Relaxed structures from a DFT study of gaseous RuI; name: ruthenium monoiodide

They can include metastable forms and fragments. An ion may have rearranged or come apart. Learned potentials proposed many of the starting structures.

The neutral form of RuI (1 I and 1 Ru atoms, quartet), relaxed in ωB97X-D3(BJ):
2
pbc="F F F"
Ru -0.133 -0.556 -1.12
I 0.133 0.556 1.12

The cation of RuI (1 I and 1 Ru atoms, charge +1, quintet), relaxed in ωB97X-D3(BJ):
2
pbc="F F F"
Ru -0.132 -0.527 -1.085
I 0.132 0.527 1.085

The anion of RuI (1 I and 1 Ru atoms, charge -1, quintet), relaxed in ωB97X-D3(BJ):
2
pbc="F F F"
Ru -0.125 -0.599 -1.191
I 0.125 0.599 1.191
